Relaxed structures: P4/mbm Hf3Si2(100) on Fm-3m NbN(100)

2 cells of Hf3Si2(100) on 5 of NbN(100), with [001] along [01-3]; the film is strained by −0.3% and −4.5% in the plane and +1.8% along its normal. The learned potential PET-MAD placed the film on the substrate, for up to three pairs of terminations. DFT then relaxed up to 6 Å on each side of the interface, with the rest of the substrate held and the rest of the film rigid, and the same atoms of each slab alone.

The interface (24 Hf, 30 N, 30 Nb and 16 Si atoms), relaxed in r2SCAN+rVV10:
100
Lattice="3.1143 6.2286 0 -6.2286 3.1143 0 0 0 40.32" pbc="T T F"
N -6.221 3.116 7.048
N -3.106 3.116 7.048
N 0.008 3.116 7.048
N -3.106 6.23 7.048
N 0.008 6.23 7.048
Nb -1.551 1.558 7.323
Nb -4.666 4.672 7.323
Nb -1.551 4.672 7.323
Nb 1.563 4.672 7.323
Nb -1.551 7.786 7.323
Nb 0.001 0.001 9.246
Nb -3.113 3.116 9.246
Nb 0.001 3.116 9.246
Nb -3.114 6.23 9.246
Nb 0.001 6.23 9.246
N -1.556 1.559 9.434
N -4.67 4.673 9.434
N -1.556 4.673 9.434
N 1.558 4.673 9.434
N -1.556 7.788 9.434
N 0 0 11.599
Nb -1.557 1.557 11.599
N -3.114 3.114 11.599
N 0 3.114 11.599
Nb -4.671 4.671 11.599
Nb -1.557 4.671 11.599
Nb 1.557 4.671 11.599
N -3.114 6.229 11.599
N 0 6.229 11.599
Nb -1.557 7.786 11.599
N -1.556 1.733 13.748
Nb 0.018 3.223 13.747
Nb -3.13 3.304 13.748
Nb -3.051 6.015 13.723
Nb 2.926 6.187 13.722
Nb 0.192 6.251 13.74
N -4.831 4.666 13.782
N -1.53 7.786 13.825
N 1.644 4.528 13.851
N -1.412 4.72 13.948
N -6.055 3.144 15.845
Nb -1.533 1.405 15.898
N -3.148 6.319 15.866
N -3.085 2.987 15.996
Nb -4.508 4.67 15.953
Nb 1.586 4.831 16.05
N -0.067 6.19 15.999
N 0.015 3.134 16.059
Nb -1.619 4.659 16.204
Nb -1.564 7.726 16.157
Nb -0.038 0.022 17.965
N -1.536 1.541 18.013
Nb -3.013 6.093 18.017
N -4.674 4.661 18.073
N 1.566 4.648 18.159
Nb -3.002 3.069 18.27
Nb -0.027 6.285 18.295
Nb -0.099 3.199 18.372
N -1.588 4.715 18.591
N -1.664 7.8 18.702
Hf -3.738 7.668 20.126
Hf -4.938 4.69 20.172
Si -1.22 2.411 20.821
Hf -2.054 4.919 20.873
Hf -3.933 2.009 21.03
Si 0.387 5.907 20.99
Hf -0.602 0.373 22.394
Hf 0.776 3.557 22.366
Si -2.729 7.157 22.632
Si -4.182 4.188 22.69
Hf -1.936 2.957 23.555
Hf -0.393 6.104 23.592
Si 1.957 4.921 24.444
Si 0.408 1.808 24.453
Hf -4.749 2.432 24.753
Hf -3.193 5.555 24.81
Hf -1.642 0.881 25.902
Hf -0.085 3.996 25.902
Si -2.717 3.365 26.256
Si -1.16 6.479 26.256
Hf -5.065 4.542 27.129
Hf -3.507 7.656 27.129
Si -1.184 2.609 28.002
Si 0.373 5.723 28.002
Hf -3.824 1.976 28.342
Hf -2.267 5.09 28.342
Hf -0.691 0.412 29.436
Hf 0.866 3.527 29.436
Si -4.29 4.157 29.822
Si -2.733 7.272 29.822
Hf -1.951 2.985 30.633
Hf -0.394 6.099 30.633
Si 0.389 1.816 31.545
Si 1.946 4.93 31.545
Hf -4.748 2.439 31.93
Hf -3.191 5.553 31.93
Hf -1.725 0.928 32.879
Hf -0.168 4.042 32.879
Si -2.651 3.336 33.299
Si -1.094 6.45 33.299

The strained slab of P4/mbm Hf3Si2(100) alone (24 Hf and 16 Si atoms), relaxed in r2SCAN+rVV10:
40
Lattice="3.1143 6.2286 0 -6.2286 3.1143 0 0 0 26.88" pbc="T T F"
Hf -5.322 4.575 6.85
Hf -3.765 7.689 6.85
Si -1.467 2.648 7.597
Si 0.09 5.762 7.597
Hf -2.491 5.106 7.938
Hf -0.934 8.221 7.938
Hf 0.6 3.561 9.025
Hf 2.157 6.675 9.025
Si -4.547 4.188 9.393
Si -2.99 7.302 9.393
Hf -2.21 3.019 10.3
Hf -0.653 6.134 10.3
Si 0.119 1.855 11.154
Si 1.677 4.969 11.154
Hf -3.464 5.593 11.496
Hf -1.907 8.707 11.496
Hf -0.355 4.038 12.619
Hf 1.202 7.152 12.619
Si -2.987 3.407 12.972
Si -1.43 6.522 12.972
Hf -5.335 4.584 13.845
Hf -3.778 7.698 13.845
Si -1.454 2.651 14.718
Si 0.103 5.765 14.718
Hf -2.537 5.133 15.058
Hf -0.98 8.247 15.058
Hf 0.596 3.569 16.153
Hf 2.153 6.683 16.153
Si -4.56 4.2 16.538
Si -3.003 7.314 16.538
Hf -2.221 3.027 17.35
Hf -0.664 6.141 17.35
Si 0.119 1.858 18.261
Si 1.676 4.973 18.261
Hf -3.461 5.595 18.646
Hf -1.904 8.71 18.646
Hf -0.438 4.084 19.595
Hf 1.119 7.199 19.595
Si -2.921 3.378 20.015
Si -1.364 6.493 20.015

The interface (24 Hf, 30 N, 30 Nb and 16 Si atoms), relaxed in r2SCAN+rVV10:
100
Lattice="3.1143 6.2286 0 -6.2286 3.1143 0 0 0 40.32" pbc="T T F"
N -6.221 3.116 7.097
N -3.106 3.116 7.097
N 0.008 3.116 7.097
N -3.106 6.23 7.097
N 0.008 6.23 7.097
Nb -1.551 1.558 7.372
Nb -4.666 4.672 7.372
Nb -1.551 4.672 7.372
Nb 1.563 4.672 7.372
Nb -1.551 7.786 7.372
Nb 0.001 0.001 9.295
Nb -3.113 3.116 9.295
Nb 0.001 3.116 9.295
Nb -3.114 6.23 9.295
Nb 0.001 6.23 9.295
N -1.556 1.559 9.482
N -4.67 4.673 9.482
N -1.556 4.673 9.482
N 1.558 4.673 9.482
N -1.556 7.788 9.482
N 0 0 11.648
Nb -1.557 1.557 11.648
N -3.114 3.114 11.648
N 0 3.114 11.648
Nb -4.671 4.671 11.648
Nb -1.557 4.671 11.648
Nb 1.557 4.671 11.648
N -3.114 6.229 11.648
N 0 6.229 11.648
Nb -1.557 7.786 11.648
Nb -0.031 0.217 13.787
Nb 0.012 2.927 13.798
Nb -3.017 3.282 13.765
N 1.577 4.682 13.836
Nb -2.923 6.287 13.795
Nb -0.17 6.255 13.801
N -1.546 8.008 13.757
N -1.72 1.562 13.886
N -1.419 4.6 13.946
N -4.519 4.754 13.876
Nb -1.54 7.647 15.879
N -3.088 3.114 15.952
N -3.233 6.225 16.012
N 0.123 6.241 15.987
N -3.111 9.21 16.004
Nb -1.424 1.556 16.088
N -0.012 3.217 16.051
Nb -4.781 4.628 16.086
Nb 1.554 4.671 16.224
Nb -1.582 4.784 16.176
N -1.534 7.929 17.962
Nb -3.18 3.253 18.145
Nb -0.177 6.262 18.15
N -1.678 1.539 18.228
Nb -6.139 3.246 18.221
Nb -2.88 6.261 18.217
Nb 0.071 2.881 18.256
N -1.442 4.539 18.306
N -4.535 4.785 18.266
N 1.63 4.645 18.359
Hf -2.149 1.359 20.364
Hf -1.179 4.46 20.408
Hf 1.823 4.704 20.546
Si -1.814 7.077 20.62
Si -3.654 3.573 20.762
Hf 0.42 1.953 21.489
Si -0.355 6.114 22.369
Si -1.98 3.002 22.487
Hf -3.044 5.539 22.706
Hf -4.619 2.328 22.834
Hf -1.441 0.786 23.82
Hf 0.119 3.931 23.811
Si -5.064 4.567 24.183
Si -3.515 7.657 24.256
Hf -1.172 6.476 25.047
Hf -2.718 3.396 25.078
Si -0.376 2.211 25.948
Si 1.181 5.325 25.948
Hf -5.531 2.843 26.3
Hf -3.974 5.957 26.3
Hf -2.417 1.285 27.405
Hf -0.86 4.4 27.405
Si -3.491 3.769 27.758
Si -1.934 6.883 27.758
Hf 0.39 1.825 28.611
Hf 1.948 4.94 28.611
Si -1.956 3.001 29.488
Si -0.399 6.115 29.488
Hf -4.572 2.362 29.856
Hf -3.015 5.476 29.856
Hf -1.451 0.802 30.904
Hf 0.106 3.916 30.904
Si -5.066 4.555 31.28
Si -3.509 7.669 31.28
Hf -2.727 3.381 32.208
Hf -1.17 6.495 32.208
Si -0.359 2.202 33.008
Si 1.198 5.316 33.008
Hf -5.545 2.848 33.293
Hf -3.988 5.962 33.293

The strained slab of P4/mbm Hf3Si2(100) alone (24 Hf and 16 Si atoms), relaxed in r2SCAN+rVV10:
40
Lattice="3.1143 6.2286 0 -6.2286 3.1143 0 0 0 25.92" pbc="T T F"
Hf -2.364 1.375 6.487
Hf -0.811 4.492 6.486
Si -3.432 3.854 6.741
Si -1.873 6.971 6.741
Hf 0.422 1.932 7.612
Hf 1.977 5.041 7.612
Si -1.916 3.097 8.497
Si -0.358 6.212 8.497
Hf -4.551 2.469 8.83
Hf -2.992 5.582 8.829
Hf -1.433 0.91 9.929
Hf 0.123 4.025 9.929
Si -5.023 4.652 10.308
Si -3.466 7.765 10.308
Hf -2.699 3.49 11.195
Hf -1.142 6.603 11.195
Si -0.367 2.323 12.058
Si 1.19 5.437 12.058
Hf -5.522 2.955 12.41
Hf -3.965 6.069 12.41
Hf -2.408 1.397 13.515
Hf -0.851 4.511 13.515
Si -3.482 3.881 13.868
Si -1.925 6.995 13.868
Hf 0.399 1.937 14.722
Hf 1.956 5.052 14.722
Si -1.947 3.113 15.598
Si -0.39 6.227 15.598
Hf -4.564 2.474 15.966
Hf -3.006 5.588 15.966
Hf -1.442 0.914 17.014
Hf 0.115 4.028 17.014
Si -5.057 4.667 17.391
Si -3.5 7.781 17.391
Hf -2.718 3.493 18.318
Hf -1.161 6.607 18.318
Si -0.35 2.314 19.118
Si 1.207 5.428 19.118
Hf -5.536 2.96 19.403
Hf -3.979 6.074 19.403

The interface (24 Hf, 30 N, 30 Nb and 16 Si atoms), relaxed in r2SCAN+rVV10:
100
Lattice="3.1143 6.2286 0 -6.2286 3.1143 0 0 0 40.32" pbc="T T F"
N -6.221 3.116 7
N -3.106 3.116 7
N 0.008 3.116 7
N -3.106 6.23 7
N 0.008 6.23 7
Nb -1.551 1.558 7.275
Nb -4.666 4.672 7.275
Nb -1.551 4.672 7.275
Nb 1.563 4.672 7.275
Nb -1.551 7.786 7.275
Nb 0.001 0.001 9.198
Nb -3.113 3.116 9.198
Nb 0.001 3.116 9.198
Nb -3.114 6.23 9.198
Nb 0.001 6.23 9.198
N -1.556 1.559 9.386
N -4.67 4.673 9.386
N -1.556 4.673 9.386
N 1.558 4.673 9.386
N -1.556 7.788 9.386
N 0 0 11.551
Nb -1.557 1.557 11.551
N -3.114 3.114 11.551
N 0 3.114 11.551
Nb -4.671 4.671 11.551
Nb -1.557 4.671 11.551
Nb 1.557 4.671 11.551
N -3.114 6.229 11.551
N 0 6.229 11.551
Nb -1.557 7.786 11.551
N -1.555 1.778 13.721
Nb 0.038 3.243 13.74
Nb -3.143 3.33 13.687
N 1.694 4.566 13.72
Nb -3.068 6.01 13.685
Nb 0.236 6.291 13.667
Nb 2.956 6.258 13.704
N -1.539 7.814 13.738
N -4.825 4.674 13.807
N -1.402 4.745 13.831
N -2.972 3.139 15.845
N -0.025 6.345 15.789
Nb -1.466 1.508 15.889
Nb 1.445 4.713 15.877
N -3.117 9.296 15.945
N 0.054 3.048 15.989
N -3.086 6.256 15.963
Nb -4.624 4.607 16.076
Nb -1.42 4.703 16.12
Nb -1.533 7.882 16.075
Nb -3.271 3.097 17.999
N 1.694 4.726 17.975
Nb -0.006 6.082 17.979
N -1.521 1.555 18.06
Nb -3.181 6.251 18.079
Nb -6.039 3.196 18.151
Nb 0.012 3.352 18.31
N -1.724 4.639 18.304
N -4.677 4.803 18.323
N -1.508 7.688 18.351
Si -1.426 1.7 19.973
Si 0.339 5.177 20.363
Hf -2.194 4.298 20.49
Hf -0.999 7.588 20.49
Hf 0.716 2.809 21.474
Hf 2.424 5.936 21.676
Si -4.286 3.485 22.014
Si -2.86 6.485 21.983
Hf -2.026 2.239 22.826
Hf -0.491 5.38 22.888
Si 0.335 1.121 23.708
Si 1.867 4.193 23.712
Hf -3.272 4.834 24.114
Hf -1.737 7.967 24.072
Hf -0.157 3.283 25.179
Hf 1.408 6.394 25.166
Si -2.786 2.647 25.532
Si -1.229 5.761 25.532
Hf -5.134 3.824 26.406
Hf -3.577 6.938 26.406
Si -1.254 1.891 27.279
Si 0.303 5.005 27.279
Hf -2.327 4.372 27.63
Hf -0.77 7.486 27.63
Hf 0.786 2.815 28.721
Hf 2.343 5.93 28.721
Si -4.37 3.448 29.07
Si -2.813 6.562 29.07
Hf -2.02 2.268 29.944
Hf -0.463 5.383 29.944
Si 0.318 1.102 30.817
Si 1.875 4.217 30.817
Hf -3.278 4.847 31.163
Hf -1.721 7.961 31.163
Hf -0.147 3.28 32.269
Hf 1.411 6.394 32.269
Si -2.761 2.641 32.64
Si -1.204 5.755 32.64
Hf -5.102 3.809 33.381
Hf -3.545 6.924 33.381

The strained slab of P4/mbm Hf3Si2(100) alone (24 Hf and 16 Si atoms), relaxed in r2SCAN+rVV10:
40
Lattice="3.1143 6.2286 0 -6.2286 3.1143 0 0 0 26.88" pbc="T T F"
Si -1.52 1.771 6.802
Si 0.037 4.885 6.802
Hf -2.427 4.171 7.264
Hf -0.87 7.285 7.264
Hf 0.549 2.683 8.2
Hf 2.107 5.797 8.2
Si -4.568 3.295 8.587
Si -3.01 6.409 8.587
Hf -2.245 2.134 9.514
Hf -0.687 5.248 9.514
Si 0.109 0.957 10.332
Si 1.667 4.071 10.332
Hf -3.501 4.708 10.718
Hf -1.944 7.822 10.718
Hf -0.355 3.136 11.81
Hf 1.203 6.25 11.81
Si -3.004 2.51 12.166
Si -1.446 5.625 12.166
Hf -5.352 3.687 13.039
Hf -3.794 6.801 13.039
Si -1.471 1.754 13.912
Si 0.086 4.868 13.912
Hf -2.544 4.235 14.264
Hf -0.987 7.349 14.264
Hf 0.569 2.679 15.355
Hf 2.126 5.793 15.355
Si -4.588 3.311 15.703
Si -3.031 6.425 15.703
Hf -2.237 2.131 16.578
Hf -0.68 5.246 16.578
Si 0.1 0.966 17.451
Si 1.657 4.08 17.451
Hf -3.495 4.71 17.796
Hf -1.938 7.824 17.796
Hf -0.364 3.143 18.902
Hf 1.193 6.257 18.902
Si -2.978 2.504 19.274
Si -1.421 5.618 19.274
Hf -5.32 3.673 20.014
Hf -3.763 6.787 20.014
